Relaxed structures from a DFT study of Co(CO) adsorbed on Si-terminated CoSi2(111) precovered with 16.1 Si per nm²

They can include metastable forms and reference structures, such as a clean host or a free molecule. Learned potentials proposed many of the starting structures, and made any amorphous part.

A slab (CCo37OSi90), relaxed in rev-vdW-DF2 with the first 54 atoms held:
129
Lattice="11.3475 0 0 -5.6737 9.8272 0 0 0 30" pbc="T T F"
Si 0 2.184 6
Si 3.783 2.184 6
Si 7.565 2.184 6
Si -1.891 5.46 6
Si 1.891 5.46 6
Si 5.674 5.46 6
Si -3.782 8.735 6
Si 0 8.735 6
Si 3.783 8.735 6
Co 1.891 1.092 6.772
Co 5.674 1.092 6.772
Co 9.456 1.092 6.772
Co 0 4.368 6.772
Co 3.783 4.368 6.772
Co 7.565 4.368 6.772
Co -1.891 7.643 6.772
Co 1.891 7.643 6.772
Co 5.674 7.643 6.772
Si 0 0 7.544
Si 3.783 0 7.544
Si 7.565 0 7.544
Si -1.891 3.276 7.544
Si 1.891 3.276 7.544
Si 5.674 3.276 7.544
Si -3.783 6.552 7.544
Si 0 6.552 7.544
Si 3.783 6.552 7.544
Si 1.891 1.092 9.088
Si 5.674 1.092 9.088
Si 9.456 1.092 9.088
Si 0 4.368 9.088
Si 3.783 4.368 9.088
Si 7.565 4.368 9.088
Si -1.891 7.643 9.088
Si 1.891 7.643 9.088
Si 5.674 7.643 9.088
Co 0 0 9.861
Co 3.783 0 9.861
Co 7.565 0 9.861
Co -1.891 3.276 9.861
Co 1.891 3.276 9.861
Co 5.674 3.276 9.861
Co -3.783 6.552 9.861
Co 0 6.552 9.861
Co 3.783 6.552 9.861
Si 0 2.184 10.633
Si 3.783 2.184 10.633
Si 7.565 2.184 10.633
Si -1.891 5.46 10.633
Si 1.891 5.46 10.633
Si 5.674 5.46 10.633
Si -3.782 8.735 10.633
Si 0 8.735 10.633
Si 3.783 8.735 10.633
Si 5.708 3.246 12.183
Si -1.855 3.257 12.186
Si 1.925 3.256 12.186
Si -3.744 6.529 12.18
Si 0.035 6.53 12.186
Si 3.812 6.529 12.177
Si -5.64 9.813 12.177
Si -1.848 9.812 12.183
Si 1.916 9.813 12.182
Co 5.703 5.43 12.938
Co -3.743 8.725 12.938
Co 3.799 8.726 12.938
Co 0.028 2.165 12.955
Co 3.809 2.169 12.956
Co 7.598 2.17 12.959
Co -1.865 5.444 12.956
Co 1.922 5.445 12.955
Co 0.028 8.714 12.959
Si 5.695 7.631 13.635
Si 1.916 1.081 13.723
Si 5.696 1.079 13.713
Si 9.478 1.08 13.724
Si 0.023 4.355 13.72
Si 3.804 4.353 13.723
Si 7.587 4.353 13.723
Si -1.867 7.632 13.724
Si 1.912 7.631 13.724
Si 5.702 5.414 15.231
Si -3.729 8.734 15.231
Si 3.788 8.733 15.232
Si 0.03 2.18 15.256
Si 3.808 2.17 15.265
Si 7.599 2.17 15.267
Si -1.852 5.437 15.258
Si 1.91 5.436 15.256
Si 0.03 8.713 15.267
Co 5.702 7.627 15.916
Co 5.703 1.076 16.046
Co 1.914 1.079 16.078
Co 9.492 1.08 16.078
Co 0.029 4.352 16.069
Co 3.805 4.355 16.078
Co 7.597 4.356 16.078
Co -1.865 7.622 16.079
Co 1.92 7.619 16.078
Si -3.767 6.543 16.737
Si 3.817 6.541 16.739
Si -5.647 9.802 16.738
Si -1.867 3.263 16.806
Si 1.916 3.262 16.805
Si 5.698 3.259 16.793
Si 0.024 6.538 16.806
Si -1.864 9.815 16.794
Si 1.916 9.813 16.793
Si 5.701 7.629 18.079
Si 1.912 1.073 18.412
Si 5.702 1.077 18.372
Si 9.493 1.074 18.413
Si 0.029 4.352 18.396
Si 3.811 4.363 18.412
Si 7.594 4.363 18.412
Si -1.871 7.622 18.413
Si 1.928 7.622 18.413
Si -1.858 3.267 19.434
Si 1.915 3.265 19.439
Si 5.702 3.253 19.415
Si 0.026 6.53 19.434
Si 3.88 6.583 19.411
Si 7.52 6.579 19.415
Si 5.697 9.73 19.407
Si -1.855 9.816 19.415
Si 1.91 9.818 19.413
Co 5.702 7.631 20.239
C 5.677 7.665 22.007
O 5.657 7.692 23.161

A slab (CCo37OSi90), relaxed in rev-vdW-DF2 with the first 54 atoms held:
129
Lattice="11.3475 0 0 -5.6737 9.8272 0 0 0 30" pbc="T T F"
Si 0 2.184 6
Si 3.783 2.184 6
Si 7.565 2.184 6
Si -1.891 5.46 6
Si 1.891 5.46 6
Si 5.674 5.46 6
Si -3.782 8.735 6
Si 0 8.735 6
Si 3.783 8.735 6
Co 1.891 1.092 6.772
Co 5.674 1.092 6.772
Co 9.456 1.092 6.772
Co 0 4.368 6.772
Co 3.783 4.368 6.772
Co 7.565 4.368 6.772
Co -1.891 7.643 6.772
Co 1.891 7.643 6.772
Co 5.674 7.643 6.772
Si 0 0 7.544
Si 3.783 0 7.544
Si 7.565 0 7.544
Si -1.891 3.276 7.544
Si 1.891 3.276 7.544
Si 5.674 3.276 7.544
Si -3.783 6.552 7.544
Si 0 6.552 7.544
Si 3.783 6.552 7.544
Si 1.891 1.092 9.088
Si 5.674 1.092 9.088
Si 9.456 1.092 9.088
Si 0 4.368 9.088
Si 3.783 4.368 9.088
Si 7.565 4.368 9.088
Si -1.891 7.643 9.088
Si 1.891 7.643 9.088
Si 5.674 7.643 9.088
Co 0 0 9.861
Co 3.783 0 9.861
Co 7.565 0 9.861
Co -1.891 3.276 9.861
Co 1.891 3.276 9.861
Co 5.674 3.276 9.861
Co -3.783 6.552 9.861
Co 0 6.552 9.861
Co 3.783 6.552 9.861
Si 0 2.184 10.633
Si 3.783 2.184 10.633
Si 7.565 2.184 10.633
Si -1.891 5.46 10.633
Si 1.891 5.46 10.633
Si 5.674 5.46 10.633
Si -3.782 8.735 10.633
Si 0 8.735 10.633
Si 3.783 8.735 10.633
Si -1.862 3.259 12.183
Si 1.922 3.26 12.183
Si 5.704 3.256 12.181
Si -3.751 6.535 12.181
Si 0.032 6.538 12.184
Si 3.81 6.535 12.178
Si -5.644 9.808 12.183
Si -1.859 9.808 12.185
Si 1.919 9.807 12.184
Co 0.027 2.168 12.946
Co 1.918 5.45 12.948
Co 5.699 5.445 12.931
Co 3.804 8.717 12.948
Co 3.812 2.168 12.951
Co 7.587 2.166 12.95
Co -1.865 5.449 12.95
Co -3.754 8.718 12.951
Co 0.025 8.721 12.969
Si 1.913 1.079 13.706
Si 5.693 1.079 13.725
Si 9.477 1.079 13.705
Si 0.021 4.356 13.705
Si 3.802 4.357 13.701
Si 7.585 4.356 13.698
Si -1.871 7.633 13.724
Si 1.911 7.632 13.722
Si 5.693 7.632 13.701
Si 0.022 2.171 15.24
Si 3.805 2.165 15.249
Si 7.587 2.166 15.249
Si -1.864 5.449 15.248
Si 1.908 5.447 15.246
Si 5.694 5.448 15.214
Si -3.755 8.725 15.249
Si 3.802 8.727 15.246
Si 0.021 8.723 15.271
Co 1.909 1.081 16.047
Co 9.48 1.083 16.047
Co 0.02 4.351 16.047
Co 3.809 4.359 16.045
Co 7.578 4.36 16.038
Co 5.695 7.625 16.045
Co 5.695 1.077 16.089
Co -1.868 7.633 16.089
Co 1.91 7.632 16.082
Si 5.693 3.266 16.715
Si -3.764 6.539 16.715
Si 3.801 6.541 16.711
Si -1.873 3.265 16.755
Si 1.906 3.264 16.757
Si 0.02 6.527 16.783
Si -5.656 9.82 16.757
Si -1.884 9.823 16.785
Si 1.922 9.822 16.783
Si 3.811 4.352 18.344
Si 7.574 4.362 18.337
Si 5.701 7.626 18.344
Si 5.701 1.024 18.408
Si 1.921 1.074 18.375
Si 9.477 1.078 18.373
Si 0.022 4.356 18.373
Si -1.819 7.653 18.408
Si 1.874 7.653 18.399
Si 5.694 3.222 19.343
Si -3.726 6.561 19.343
Si 3.776 6.554 19.35
Si 1.936 3.273 19.404
Si 9.452 3.278 19.395
Si 0.03 6.517 19.449
Si -5.649 9.789 19.404
Si 1.936 9.818 19.45
Si -1.879 9.82 19.454
Co 5.697 5.446 19.807
C 5.695 5.446 21.544
O 5.696 5.445 22.699
